Relaxed point defects in LuO2 (C2/m)

Each is one defect in a periodic cell, named by the atoms that it adds and removes. Nearby atoms may have rearranged, and its site needn't be the most stable one. Unless it was free, the lattice is the bulk crystal's, which may come from another functional.

One interstitial Ni atom (Lu24NiO48, charge +2, atomic moments summing to 2 μB), relaxed in r2SCAN:
73
Lattice="7.3704 0 -6.0024 -3.3811 8.9419 -0.0008 6.1539 7.1535 6.0054" pbc="T T T"
O 6.301 3.579 -5.134
O 2.948 8.962 -5.109
Lu 5.052 1.789 -4.645
Lu 5.051 5.371 -4.649
Lu 5.091 8.948 -4.622
O 4.361 3.579 -3.32
O 7.75 5.373 -3.273
O 4.37 7.167 -3.301
O 7.741 8.879 -3.281
O 0.993 8.952 -3.283
O 4.381 10.714 -3.27
O 3 3.577 -2.753
O 6.39 1.779 -2.727
O 9.778 3.574 -2.678
O 6.379 5.381 -2.73
O 3.017 7.217 -2.719
O 6.388 8.928 -2.699
Lu 2.234 1.699 -1.512
Lu 5.772 3.58 -1.461
Lu 2.233 5.459 -1.515
Lu 9.088 5.363 -1.353
Lu 5.665 7.146 -1.378
Lu 2.301 8.977 -1.364
Lu 9.074 8.914 -1.349
Lu 5.708 10.723 -1.349
Lu 9.07 12.52 -1.336
O 4.37 1.919 -0.866
O 1.197 3.579 -0.85
O 4.363 5.232 -0.868
O 11.226 5.39 -0.872
O 7.811 7.134 -0.891
O 1.074 7.171 -0.871
O -2.296 8.938 -0.853
O 4.444 8.943 -0.88
O 11.227 8.951 -0.875
O 7.849 10.712 -0.882
O 4.458 12.517 -0.865
Ni 3.389 3.577 0.001
O 2.408 1.922 0.87
O 5.569 3.576 0.852
O 2.4 5.233 0.868
O -1.056 7.152 0.883
O 5.684 7.158 0.856
O 2.313 8.924 0.874
O 9.068 8.917 0.879
O 5.683 10.743 0.887
O 9.064 12.537 0.889
O 5.685 14.297 0.882
Lu 7.843 7.138 1.337
Lu 7.844 10.73 1.345
Lu 1.087 7.117 1.368
Lu 4.475 8.955 1.371
Lu 4.451 12.519 1.37
Lu 7.839 14.335 1.354
Lu 0.999 3.571 1.462
Lu 4.536 5.456 1.518
Lu 1.156 10.637 1.519
O 7.115 8.933 2.64
O 7.116 12.527 2.643
O 3.76 7.196 2.737
O 3.749 10.738 2.706
O 3.743 14.308 2.694
O 0.389 12.519 2.758
O 2.395 7.143 3.286
O 9.163 7.111 3.273
O 5.798 8.942 3.314
O 5.792 12.512 3.302
O 5.808 5.375 3.371
O 2.425 10.723 3.366
Lu 5.091 10.73 4.638
Lu 5.067 14.294 4.637
Lu 5.081 7.17 4.674
O 3.86 12.507 5.123

One interstitial Ni atom (Lu24NiO48, charge +4), loosely relaxed in r2SCAN:
73
Lattice="7.3704 0 -6.0024 -3.3811 8.9419 -0.0008 6.1539 7.1535 6.0054" pbc="T T T"
O 6.264 3.66 -5.155
O 6.285 0.038 -5.11
Lu 5.043 8.927 -4.653
Lu 5.07 1.818 -4.626
Lu 5.024 5.376 -4.572
O 4.358 3.583 -3.281
O 7.744 5.367 -3.323
O 4.345 7.15 -3.289
O 7.765 8.936 -3.307
O 0.963 8.984 -3.257
O 4.362 10.731 -3.339
O 6.407 8.898 -2.755
O 6.407 1.789 -2.723
O 3.011 3.574 -2.688
O 9.86 3.572 -2.683
O 6.397 5.358 -2.731
O 3.009 7.15 -2.673
Lu 2.315 1.789 -1.364
Lu 5.736 3.569 -1.441
Lu 2.31 5.363 -1.374
Lu 9.051 5.429 -1.437
Lu 5.68 7.118 -1.385
Lu 2.326 8.953 -1.36
Lu 5.686 10.635 -1.447
Lu -1.009 7.203 -1.33
Lu 9.054 8.907 -1.347
Lu 8.701 12.538 -1.138
O 7.896 3.562 -0.964
O 1.094 3.571 -0.875
O 4.488 5.276 -0.856
O 1.093 7.173 -0.879
O 7.826 7.169 -0.895
O 4.465 8.895 -0.901
O 11.206 8.994 -0.887
O 7.814 10.659 -0.854
O 4.498 1.856 -0.845
O 11.174 5.464 -0.835
O 9.093 5.438 0.847
O -1.113 7.087 0.834
O 5.737 10.632 0.831
O 2.287 5.368 0.867
O 5.697 7.097 0.88
O 9.081 8.924 0.884
O 2.333 8.953 0.895
O -1.092 10.71 0.87
O 9.013 12.532 0.956
Lu 4.831 12.496 1.129
O 2.537 12.506 1.174
Lu 4.384 5.378 1.312
Lu 7.849 7.189 1.335
Lu 4.489 8.874 1.316
Lu 1.012 10.672 1.319
Lu 1.072 3.58 1.368
Lu 1.068 7.152 1.356
Lu 7.857 10.663 1.429
Lu 7.837 14.395 1.448
O 3.784 7.117 2.712
O 7.11 8.919 2.737
O 0.437 12.501 2.685
O 7.046 12.517 2.677
O 3.801 10.733 2.756
O 3.75 14.251 2.774
Ni 3.077 12.518 2.997
O 5.735 5.36 3.239
O 2.406 10.784 3.22
O 2.43 7.174 3.26
O 9.139 7.157 3.299
O 5.756 8.976 3.284
O 5.718 12.531 3.312
Lu 5.056 7.226 4.682
Lu 5.149 10.71 4.683
O 3.619 12.527 4.819
O 7.21 7.139 5.101

One interstitial Ni atom (Lu24NiO48), loosely relaxed in r2SCAN:
73
Lattice="7.3704 0 -6.0024 -3.3811 8.9419 -0.0008 6.1539 7.1535 6.0054" pbc="T T T"
O 6.347 3.505 -5.069
O 2.921 8.943 -5.089
Lu 5.065 1.767 -4.62
Lu 5.089 5.314 -4.586
Lu 5.066 8.956 -4.633
O 4.373 3.533 -3.264
O 7.755 5.362 -3.328
O 4.347 7.152 -3.31
O 0.97 8.949 -3.272
O 7.76 8.932 -3.314
O 4.4 10.739 -3.281
O 6.42 1.795 -2.704
O 3.009 3.547 -2.702
O 9.956 3.625 -2.715
O 6.42 5.351 -2.698
O 3.003 7.164 -2.694
O 6.404 8.934 -2.735
Lu 2.19 5.373 -1.464
Lu 5.736 3.578 -1.388
Lu 9.108 5.377 -1.408
Lu 5.686 7.17 -1.426
Lu 2.293 8.928 -1.377
Lu 9.088 8.909 -1.379
Lu 5.717 10.689 -1.395
Lu 2.353 1.794 -1.343
Lu 9.029 12.442 -1.107
O 4.394 5.359 -1.005
O 1.079 3.534 -0.877
O 7.828 7.146 -0.921
O 0.987 7.179 -0.935
O 4.45 8.947 -0.906
O 11.195 8.92 -0.857
O 4.526 12.494 -0.935
O 1.099 0.132 -0.812
O 7.827 10.639 -0.845
O 1.139 10.767 -0.841
O 7.771 14.272 -0.781
O 2.186 5.399 0.78
O 9.155 5.4 0.785
O 5.658 7.161 0.806
O 5.758 3.676 0.899
O -1.15 7.14 0.858
O 2.302 8.909 0.865
O 9.088 8.9 0.875
O 5.737 10.637 0.852
O -0.997 10.751 0.928
O 9.059 12.466 1.023
Lu 4.26 5.523 1.114
Lu 7.833 7.117 1.329
Lu 0.988 7.168 1.295
Lu 4.674 12.493 1.286
Lu 1.099 3.555 1.368
Lu 4.447 8.939 1.363
Lu 7.847 10.625 1.408
Lu 1.125 10.722 1.384
Lu 7.836 14.327 1.402
O 3.993 14.213 2.378
O 7.075 12.474 2.639
O 0.535 12.657 2.567
Ni 2.464 13.413 2.628
O 3.787 7.111 2.687
O 7.135 8.879 2.735
O 3.75 10.726 2.695
O 2.41 7.133 3.231
O 9.137 7.174 3.291
O 5.76 8.891 3.274
O 2.394 10.733 3.308
O 5.771 12.434 3.345
O 2.598 14.238 4.17
Lu 4.852 14.287 4.557
Lu 5.079 7.128 4.692
Lu 5.081 10.655 4.662
O 3.861 12.321 5.25

One interstitial Ni atom (Lu24NiO48, charge -2), loosely relaxed in r2SCAN:
73
Lattice="7.3704 0 -6.0024 -3.3811 8.9419 -0.0008 6.1539 7.1535 6.0054" pbc="T T T"
O 6.208 3.64 -5.132
Lu 5.108 1.808 -4.624
Lu 4.986 5.327 -4.632
Lu 4.986 8.832 -4.647
O 4.345 10.724 -3.38
O 7.711 5.375 -3.348
O 4.321 3.597 -3.223
O 4.279 7.085 -3.248
O 1.002 8.953 -3.249
O 7.731 8.985 -3.23
O 6.401 1.824 -2.703
O 6.362 5.36 -2.722
O 6.343 8.895 -2.747
O 2.963 3.599 -2.617
O 2.927 7.054 -2.635
O 6.594 12.504 -2.554
Lu 9.042 5.396 -1.49
Lu 5.664 10.716 -1.491
Lu 9.101 9 -1.358
Lu 5.601 3.605 -1.282
Lu 5.72 7.191 -1.329
Lu 2.352 8.928 -1.326
Lu 8.479 12.507 -1.264
Lu 2.38 1.794 -1.229
Lu 2.308 5.297 -1.152
O 7.772 3.586 -0.937
O 4.536 5.485 -0.878
O 7.846 7.212 -0.884
O 4.455 8.918 -0.867
O 11.249 8.933 -0.897
O 1.181 10.658 -0.91
O 11.1 5.525 -0.761
O 1.083 7.285 -0.76
O 7.73 10.536 -0.752
O 1.07 3.445 -0.712
O 3.473 3.6 0.479
O 9.146 5.486 0.713
O 5.778 10.608 0.715
O -1.167 7.057 0.859
O 5.72 7.174 0.948
O 12.425 7.161 0.884
O 9.125 8.895 0.923
O 8.975 12.491 0.887
O 2.225 5.622 1.006
O 2.346 9.036 0.959
O -1.094 10.425 0.955
O 2.601 12.535 1.196
Lu 4.872 12.515 1.166
Lu 4.4 5.367 1.38
Lu 7.858 7.082 1.411
Lu 0.985 7.273 1.414
Lu 4.47 9.028 1.418
Lu 7.839 10.628 1.434
Lu 1.036 10.796 1.38
Lu 7.817 14.354 1.426
Lu 1.406 3.553 1.482
O 6.866 12.494 2.422
O 3.758 7.207 2.71
O 4.269 11.082 2.69
O 4.259 13.968 2.673
O 7.18 8.899 2.801
Ni 3.117 12.522 3.045
O 5.3 4.99 3.341
O 2.397 7.233 3.285
O 9.176 7.198 3.334
O 5.799 8.909 3.326
O 1.942 11.106 3.352
O 6.37 12.504 3.811
Lu 5.073 7.076 4.591
Lu 5.135 14.311 4.616
Lu 5.143 10.705 4.664
O 3.686 12.521 4.903
O 3.819 16.028 5.089

One interstitial Ni atom (Lu24NiO48, charge -4), loosely relaxed in r2SCAN:
73
Lattice="7.3704 0 -6.0024 -3.3811 8.9419 -0.0008 6.1539 7.1535 6.0054" pbc="T T T"
O 6.175 3.494 -5.098
Lu 5.104 5.314 -4.713
Lu 5.044 1.761 -4.637
Lu 4.954 8.878 -4.642
O 7.757 5.371 -3.408
O 4.397 10.761 -3.38
O 4.317 7.085 -3.271
O 1.001 8.948 -3.267
O 7.75 8.938 -3.27
O 4.343 3.592 -3.248
O 6.411 5.348 -2.765
O 6.437 1.856 -2.741
O 6.371 8.934 -2.746
O 2.998 3.57 -2.605
O 2.976 7.12 -2.632
O 6.582 12.52 -2.553
Lu 9.06 5.374 -1.504
Lu 5.703 10.761 -1.481
Lu 1.931 5.367 -1.388
Lu 5.707 7.178 -1.375
Lu 2.418 9.005 -1.371
Lu 9.066 9.001 -1.379
Lu 2.418 1.694 -1.295
Lu 5.65 3.624 -1.301
Lu 8.541 12.511 -1.255
O 7.827 3.599 -0.9
O 4.579 5.442 -0.912
O 7.836 7.195 -0.917
O 1.06 7.496 -0.903
O 4.511 8.948 -0.892
O 11.191 8.892 -0.906
O 1.209 10.704 -0.934
O 1.143 3.289 -0.842
O -0.125 5.37 -0.669
O 11.109 5.489 -0.744
O 7.753 10.576 -0.726
O 3.51 3.57 0.669
O 9.156 5.516 0.718
O 5.798 10.603 0.738
O 2.242 5.652 0.83
O 12.398 7.146 0.886
O -1.209 7.18 0.923
O 5.716 7.203 0.9
O 9.071 8.897 0.908
O 2.392 9.014 0.911
O -1.059 10.387 0.888
O 9.079 12.496 0.895
O 2.687 12.493 1.133
Lu 4.986 12.523 1.249
Lu 4.364 5.389 1.287
Lu 0.966 7.244 1.283
Lu 1.453 3.574 1.38
Lu 7.842 7.092 1.369
Lu 4.496 9.026 1.408
Lu 1.059 10.756 1.354
Lu 7.848 10.717 1.497
Lu 7.823 14.277 1.475
O 6.943 12.515 2.548
O 3.75 7.202 2.686
O 4.24 13.952 2.691
O 7.164 8.875 2.77
O 4.296 11.111 2.752
Ni 3.078 12.517 2.998
O 5.24 4.981 3.246
O 2.373 7.218 3.226
O 9.157 7.153 3.262
O 5.788 8.89 3.313
O 1.917 11.081 3.304
Lu 5.037 7.068 4.592
Lu 5.095 14.278 4.639
Lu 5.17 10.706 4.711
O 3.471 12.541 4.862
O 7.143 7.078 5.084

One interstitial Ni atom (Lu24NiO48, charge -3, atomic moments summing to 1 μB), loosely relaxed in r2SCAN:
73
Lattice="7.3704 0 -6.0024 -3.3811 8.9419 -0.0008 6.1539 7.1535 6.0054" pbc="T T T"
O 6.252 3.6 -5.075
Lu 5.103 1.8 -4.613
Lu 5.005 5.324 -4.649
Lu 4.982 8.829 -4.641
O 4.348 10.704 -3.365
O 7.72 5.389 -3.345
O 4.307 3.594 -3.234
O 4.27 7.082 -3.249
O 0.993 8.942 -3.249
O 7.732 8.998 -3.226
O 6.402 1.804 -2.694
O 6.377 5.37 -2.709
O 6.345 8.894 -2.741
O 2.947 3.601 -2.627
O 2.915 7.043 -2.636
O 6.624 12.499 -2.581
Lu 9.058 5.397 -1.499
Lu 5.681 10.717 -1.496
Lu 9.099 9.017 -1.362
Lu 5.631 3.603 -1.277
Lu 5.721 7.192 -1.328
Lu 2.345 8.923 -1.324
Lu 8.503 12.508 -1.275
Lu 2.371 1.802 -1.218
Lu 2.321 5.278 -1.128
O 7.822 3.584 -0.989
O 4.531 5.489 -0.893
O 7.849 7.217 -0.889
O 4.449 8.916 -0.869
O 11.244 8.94 -0.885
O 1.166 10.655 -0.928
O 11.105 5.518 -0.754
O 1.044 3.445 -0.712
O 1.082 7.28 -0.746
O 7.737 10.546 -0.74
O 3.395 3.607 0.443
O 9.13 5.477 0.691
O 5.766 10.616 0.695
O -1.14 7.091 0.906
O 5.724 7.172 0.946
O 12.417 7.151 0.887
O 9.118 8.896 0.926
O 8.967 12.49 0.89
O 2.227 5.631 1.028
O 2.345 9.059 0.957
O -1.1 10.422 0.962
O 2.566 12.547 0.974
Lu 4.817 12.515 1.149
Lu 4.413 5.342 1.366
Lu 7.861 7.068 1.422
Lu 0.998 7.293 1.426
Lu 4.47 9.05 1.432
Lu 7.824 10.636 1.437
Lu 1.038 10.837 1.363
Lu 7.802 14.339 1.424
Lu 1.366 3.552 1.483
O 6.818 12.493 2.39
O 3.764 7.219 2.704
O 4.276 11.064 2.69
O 4.271 13.979 2.678
O 7.176 8.894 2.802
Ni 3.123 12.522 3.054
O 5.3 5.008 3.332
O 2.407 7.249 3.293
O 9.171 7.2 3.348
O 5.798 8.898 3.336
O 1.941 11.095 3.342
O 6.404 12.506 3.803
Lu 5.074 7.064 4.584
Lu 5.127 14.284 4.636
Lu 5.125 10.722 4.678
O 3.783 12.512 5.093
O 3.814 16.016 5.097

One interstitial Ni atom (Lu24NiO48, charge -1, atomic moments summing to 0.9 μB), relaxed in r2SCAN:
73
Lattice="7.3704 0 -6.0024 -3.3811 8.9419 -0.0008 6.1539 7.1535 6.0054" pbc="T T T"
O 6.329 3.504 -5.052
O 2.93 8.934 -5.102
Lu 5.065 1.755 -4.618
Lu 5.058 5.313 -4.618
Lu 5.071 8.952 -4.631
O 4.354 3.539 -3.277
O 7.7 5.408 -3.339
O 4.326 7.145 -3.307
O 0.98 8.938 -3.279
O 7.743 8.953 -3.307
O 4.344 10.685 -3.285
O 6.376 1.779 -2.694
O 2.991 3.557 -2.707
O 6.369 5.365 -2.707
O 2.977 7.163 -2.695
O 6.384 8.921 -2.73
O 9.638 3.536 -2.617
Lu 5.725 3.594 -1.379
Lu 9.102 5.342 -1.448
Lu 2.165 5.372 -1.446
Lu 5.659 7.159 -1.409
Lu 2.266 8.942 -1.359
Lu 9.083 8.882 -1.376
Lu 5.706 10.693 -1.408
Lu 2.356 1.81 -1.322
Lu 8.993 12.457 -1.235
O 4.356 5.354 -0.971
O 1.079 3.527 -0.854
O 7.796 7.139 -0.927
O 0.981 7.189 -0.922
O 4.415 8.924 -0.898
O 11.2 8.899 -0.852
O 7.832 10.622 -0.863
O 4.476 12.474 -0.903
O 1.111 0.142 -0.806
O 1.131 10.798 -0.813
O 7.785 14.295 -0.834
O 9.194 5.398 0.724
O 5.903 3.696 0.845
O 2.158 5.409 0.805
O 5.658 7.148 0.83
O 5.752 10.625 0.849
O -1.164 7.138 0.862
O 2.291 8.936 0.881
O 9.093 8.891 0.873
O -0.995 10.763 0.951
O 9.04 12.468 0.961
Lu 4.23 5.512 1.169
Lu 7.846 7.101 1.319
Lu 0.97 7.194 1.303
Lu 4.737 12.501 1.294
Lu 1.091 3.556 1.432
Lu 4.442 8.94 1.358
Lu 7.859 10.627 1.385
Lu 1.134 10.804 1.436
Lu 7.853 14.319 1.362
O 4.141 14.232 2.415
O 7.079 12.472 2.622
O 0.844 12.747 2.574
Ni 2.583 13.434 2.56
O 3.772 7.133 2.689
O 7.149 8.875 2.732
O 3.78 10.699 2.707
O 2.391 7.132 3.222
O 9.155 7.211 3.303
O 5.771 8.886 3.265
O 2.431 10.648 3.326
O 5.81 12.408 3.393
O 2.641 14.257 4.121
Lu 4.855 14.291 4.553
Lu 5.097 7.124 4.676
Lu 5.084 10.643 4.679
O 3.86 12.317 5.222

One interstitial Ni atom (Lu24NiO48, charge +1, atomic moments summing to 2.9 μB), relaxed in r2SCAN:
73
Lattice="7.3704 0 -6.0024 -3.3811 8.9419 -0.0008 6.1539 7.1535 6.0054" pbc="T T T"
O 6.314 0.019 -5.12
O 6.293 3.613 -5.142
Lu 5.042 5.364 -4.652
Lu 5.065 8.925 -4.659
Lu 5.077 1.802 -4.631
O 4.376 3.587 -3.278
O 7.729 5.376 -3.335
O 4.358 7.139 -3.302
O 7.743 8.934 -3.308
O 1.005 8.988 -3.273
O 4.363 10.727 -3.329
O 6.403 1.803 -2.708
O 3.02 3.573 -2.692
O 9.795 3.568 -2.682
O 6.378 5.358 -2.737
O 3.023 7.148 -2.666
O 6.38 8.91 -2.742
Lu 2.315 1.792 -1.361
Lu 5.714 3.583 -1.361
Lu 2.317 5.357 -1.362
Lu 9.054 5.438 -1.444
Lu 5.671 7.134 -1.375
Lu 9.064 8.927 -1.352
Lu 2.31 8.953 -1.366
Lu 5.678 10.669 -1.432
Lu 8.763 12.566 -1.174
O 7.888 3.59 -0.965
O 4.477 1.832 -0.86
O 1.086 3.572 -0.868
O 1.068 7.154 -0.909
O 7.808 7.167 -0.887
O 4.447 8.924 -0.895
O 11.211 8.944 -0.878
O 7.8 10.675 -0.853
O 4.473 5.321 -0.845
O 11.13 5.444 -0.788
O 9.16 5.442 0.787
O -1.102 7.112 0.827
O 5.727 10.676 0.838
O 2.314 5.374 0.887
O 5.681 7.152 0.881
O 2.306 8.94 0.868
O 9.088 8.923 0.891
O -1.077 10.715 0.876
O 2.457 12.504 1.01
O 9.021 12.524 0.956
Lu 4.765 12.563 1.167
Lu 1.053 7.153 1.335
Lu 4.46 8.927 1.346
Lu 1.055 10.698 1.34
Lu 1.084 3.58 1.373
Lu 4.457 5.386 1.41
Lu 7.83 7.133 1.378
Lu 7.85 10.667 1.419
Lu 7.854 14.377 1.443
O 4.038 14.243 2.574
O 3.739 7.196 2.695
O 7.136 8.922 2.731
O 3.772 10.717 2.736
O 0.371 12.452 2.674
O 7.12 12.499 2.687
Ni 3.078 12.597 2.998
O 2.378 7.194 3.255
O 9.186 7.202 3.313
O 5.77 8.945 3.29
O 2.378 10.717 3.263
O 5.784 12.446 3.316
O 5.497 5.305 3.422
Lu 5.083 7.142 4.625
Lu 5.076 14.329 4.582
Lu 5.105 10.695 4.659
O 3.701 12.5 4.988
O 7.232 7.157 5.107

One interstitial Ni atom (Lu24NiO48, charge +3, atomic moments summing to 1 μB), relaxed in r2SCAN:
73
Lattice="7.3704 0 -6.0024 -3.3811 8.9419 -0.0008 6.1539 7.1535 6.0054" pbc="T T T"
O 6.273 3.654 -5.158
O 6.29 0.044 -5.106
Lu 5.068 1.82 -4.624
Lu 5.022 5.371 -4.599
Lu 5.047 8.929 -4.647
O 4.363 3.59 -3.279
O 7.742 5.366 -3.321
O 4.349 7.143 -3.292
O 7.769 8.945 -3.312
O 0.966 8.985 -3.261
O 4.363 10.735 -3.336
O 6.406 8.895 -2.752
O 6.403 1.795 -2.72
O 3.011 3.574 -2.69
O 9.857 3.577 -2.676
O 6.389 5.349 -2.734
O 3.008 7.147 -2.677
Lu 5.695 10.639 -1.456
Lu 2.311 1.79 -1.366
Lu 5.731 3.567 -1.414
Lu 2.308 5.36 -1.377
Lu 9.047 5.43 -1.431
Lu 5.682 7.117 -1.387
Lu 9.065 8.921 -1.355
Lu 2.326 8.954 -1.365
Lu -1.027 7.197 -1.334
Lu 8.718 12.565 -1.149
O 7.897 3.556 -0.964
O 1.085 3.572 -0.876
O 4.48 5.283 -0.852
O 1.087 7.168 -0.883
O 7.827 7.176 -0.893
O 4.464 8.896 -0.907
O 11.206 8.989 -0.877
O 7.826 10.674 -0.862
O 4.488 1.848 -0.85
O 11.157 5.473 -0.823
O -1.106 7.091 0.841
O 5.751 10.62 0.815
O 2.297 5.368 0.868
O 9.083 5.42 0.854
O 5.7 7.104 0.871
O 2.321 8.947 0.879
O 9.078 8.915 0.885
O -1.085 10.715 0.874
O 9.01 12.536 0.957
O 2.528 12.516 1.136
Lu 4.81 12.471 1.142
Lu 4.404 5.384 1.338
Lu 7.841 7.17 1.348
Lu 4.476 8.871 1.323
Lu 1.03 10.685 1.324
Lu 1.075 3.581 1.37
Lu 1.071 7.15 1.358
Lu 7.86 10.663 1.425
Lu 7.833 14.395 1.447
O 3.769 7.134 2.711
O 7.131 8.916 2.731
O 3.826 10.66 2.718
O 0.439 12.499 2.68
O 7.05 12.515 2.67
O 3.715 14.245 2.797
Ni 3.079 12.517 2.998
O 2.442 10.79 3.199
O 5.712 5.433 3.279
O 9.138 7.147 3.305
O 2.406 7.176 3.264
O 5.768 8.96 3.285
O 5.717 12.535 3.316
Lu 5.062 7.225 4.672
Lu 5.132 10.709 4.662
O 3.629 12.519 4.86
O 7.217 7.147 5.117

One interstitial Li atom (LiLu24O48, charge +1), loosely relaxed in r2SCAN:
73
Lattice="7.3704 0 -6.0024 -3.3811 8.9419 -0.0008 6.1539 7.1535 6.0054" pbc="T T T"
O 6.298 0.016 -5.122
O 6.295 3.598 -5.129
Lu 5.077 1.805 -4.625
Lu 5.056 5.36 -4.632
Lu 5.061 8.934 -4.643
O 4.366 3.578 -3.279
O 7.748 5.368 -3.308
O 4.361 7.149 -3.296
O 7.757 8.94 -3.303
O 0.978 8.963 -3.277
O 4.37 10.728 -3.308
O 6.402 1.791 -2.705
O 3.01 3.567 -2.693
O 9.816 3.579 -2.705
O 6.395 5.358 -2.716
O 3.014 7.153 -2.69
O 6.397 8.924 -2.729
Lu 2.307 1.79 -1.36
Lu 5.703 3.575 -1.366
Lu 2.305 5.359 -1.372
Lu 9.076 5.4 -1.404
Lu 5.685 7.148 -1.376
Lu 2.314 8.938 -1.367
Lu 9.075 8.941 -1.369
Lu 5.705 10.693 -1.411
Lu 8.935 12.517 -1.197
O 4.468 1.801 -0.871
O 1.065 3.576 -0.884
O 7.883 3.574 -0.942
O 4.464 5.344 -0.876
O 1.071 7.153 -0.892
O 7.834 7.164 -0.889
O 4.459 8.936 -0.885
O 11.216 8.942 -0.881
O 11.212 5.393 -0.846
O 7.835 10.703 -0.848
O 2.307 5.366 0.874
O 9.103 5.403 0.857
O -1.085 7.133 0.868
O 5.687 7.149 0.878
O 2.313 8.943 0.878
O 9.08 8.924 0.887
O -1.075 10.721 0.88
O 5.721 10.689 0.853
O 2.409 12.516 0.934
O 9.032 12.518 0.954
Lu 4.66 12.517 1.218
Lu 4.438 5.379 1.341
Lu 1.068 7.152 1.349
Lu 1.059 10.709 1.345
Lu 1.076 3.574 1.362
Lu 7.832 7.15 1.363
Lu 4.456 8.934 1.362
Lu 7.845 10.686 1.417
Lu 7.845 14.351 1.422
O 3.766 7.145 2.702
O 7.128 8.923 2.725
O 3.768 10.784 2.705
O 0.421 12.518 2.703
O 7.114 12.515 2.697
O 3.766 14.249 2.706
Li 2.877 12.521 2.794
O 5.768 5.326 3.28
O 2.406 7.164 3.276
O 9.15 7.151 3.298
O 5.766 8.951 3.295
O 2.39 10.77 3.279
O 5.759 12.517 3.292
Lu 5.082 7.162 4.635
Lu 5.071 10.734 4.649
Lu 5.078 14.304 4.643
O 7.22 7.146 5.115
O 3.757 12.521 5.083

One interstitial Li atom (LiLu24O48, charge -1, atomic moments summing to 1.8 μB), relaxed in r2SCAN:
73
Lattice="7.3704 0 -6.0024 -3.3811 8.9419 -0.0008 6.1539 7.1535 6.0054" pbc="T T T"
O 6.324 3.59 -5.098
O 2.933 8.95 -5.116
Lu 5.046 5.356 -4.661
Lu 5.069 8.923 -4.654
Lu 5.086 1.795 -4.629
O 4.365 3.579 -3.294
O 7.707 5.421 -3.324
O 4.354 7.143 -3.293
O 7.747 8.937 -3.3
O 0.994 8.962 -3.282
O 4.342 10.681 -3.312
O 6.38 1.781 -2.699
O 3.014 3.573 -2.691
O 6.36 5.383 -2.72
O 3.01 7.152 -2.674
O 6.382 8.925 -2.73
O 9.603 3.583 -2.556
Lu 2.309 1.792 -1.351
Lu 5.703 3.589 -1.35
Lu 9.065 5.38 -1.425
Lu 5.67 7.156 -1.355
Lu 2.292 8.942 -1.363
Lu 9.079 8.931 -1.36
Lu 5.697 10.725 -1.419
Lu 2.3 5.362 -1.347
Lu 8.842 12.558 -1.295
O 4.459 1.811 -0.875
O 7.824 3.578 -0.894
O 1.031 7.15 -0.913
O 7.809 7.166 -0.878
O 4.434 8.939 -0.887
O 11.222 8.951 -0.869
O 7.834 10.669 -0.861
O 1.095 3.572 -0.844
O 4.453 5.351 -0.849
O 11.16 5.431 -0.799
O 9.162 5.397 0.798
O -1.111 7.129 0.841
O 5.751 10.677 0.846
O 2.305 5.4 0.893
O 5.688 7.178 0.889
O 2.312 8.926 0.868
O 9.098 8.911 0.893
O -1.075 10.701 0.885
O 2.479 12.501 0.863
O 9.029 12.516 0.918
Lu 4.685 12.53 1.246
Lu 1.04 7.16 1.33
Lu 4.46 5.375 1.431
Lu 7.83 7.097 1.386
Lu 4.456 8.951 1.361
Lu 1.073 10.727 1.357
Lu 7.87 10.676 1.391
Lu 7.856 14.339 1.409
Lu 1.143 3.579 1.462
O 0.661 12.475 2.537
O 4.013 14.192 2.539
O 3.74 7.206 2.703
O 7.147 8.921 2.73
O 3.809 10.782 2.712
O 7.16 12.49 2.702
Li 2.791 12.649 2.723
O 2.376 7.182 3.262
O 9.174 7.192 3.308
O 5.781 8.952 3.296
O 2.436 10.734 3.282
O 5.824 12.44 3.327
O 5.577 5.356 3.461
Lu 4.995 14.283 4.545
Lu 5.087 7.139 4.624
Lu 5.091 10.726 4.669
O 7.231 7.165 5.114
O 3.752 12.48 5.089

One interstitial Li atom (LiLu24O48, charge -3), loosely relaxed in r2SCAN:
73
Lattice="7.3704 0 -6.0024 -3.3811 8.9419 -0.0008 6.1539 7.1535 6.0054" pbc="T T T"
O 6.285 3.59 -5.108
O 2.89 8.917 -5.086
Lu 5.119 1.782 -4.603
Lu 5.047 5.327 -4.647
Lu 4.993 8.849 -4.646
O 7.776 5.37 -3.331
O 4.362 7.105 -3.258
O 4.389 10.728 -3.331
O 4.389 3.566 -3.243
O 1.006 8.963 -3.243
O 7.767 9.025 -3.234
O 6.434 1.809 -2.679
O 3.029 3.558 -2.658
O 6.422 5.352 -2.716
O 6.383 8.938 -2.724
O 3.021 7.087 -2.631
O 6.693 12.424 -2.614
Lu 9.127 5.32 -1.454
Lu 5.7 10.769 -1.432
Lu 5.65 3.598 -1.271
Lu 5.759 7.194 -1.35
Lu 2.346 8.904 -1.345
Lu 9.09 8.919 -1.31
Lu 2.366 1.841 -1.239
Lu 2.383 5.28 -1.208
Lu 8.693 12.518 -1.248
O 7.844 3.592 -0.906
O 4.567 5.493 -0.936
O 7.882 7.134 -0.867
O 1.06 7.16 -0.884
O 11.227 8.895 -0.86
O 4.481 8.955 -0.87
O 1.177 10.641 -0.916
O 1.011 3.552 -0.825
O 7.789 10.583 -0.762
O 7.77 14.364 -0.646
O 3.381 3.608 0.354
O 9.164 5.389 0.762
O -1.127 7.103 0.871
O 5.711 7.2 0.909
O 9.125 8.911 0.942
O 2.307 9.006 0.891
O -1.109 10.455 0.934
O 5.724 10.722 0.894
O 2.253 5.643 0.984
O 2.51 12.542 0.985
O 9.012 12.475 0.957
Lu 1.032 10.849 1.311
Lu 4.662 12.592 1.301
Lu 1.388 3.58 1.437
Lu 4.426 5.355 1.354
Lu 0.998 7.267 1.38
Lu 4.452 8.99 1.37
Lu 7.858 7.061 1.459
Lu 7.845 10.65 1.463
Lu 7.828 14.308 1.489
O 4.123 14.258 2.639
O 3.733 7.286 2.68
O 7.151 8.919 2.805
O 3.706 10.84 2.778
O 7.176 12.453 2.805
Li 3.054 12.861 3.077
O 5.113 5.097 3.338
O 2.397 7.207 3.302
O 5.758 8.942 3.308
O 2.299 10.845 3.294
O 9.199 7.26 3.376
O 5.813 12.387 3.368
Lu 5.055 7.005 4.544
Lu 5.062 14.301 4.564
Lu 5.052 10.702 4.699
O 7.173 7.108 5.101
O 3.699 12.526 5.072
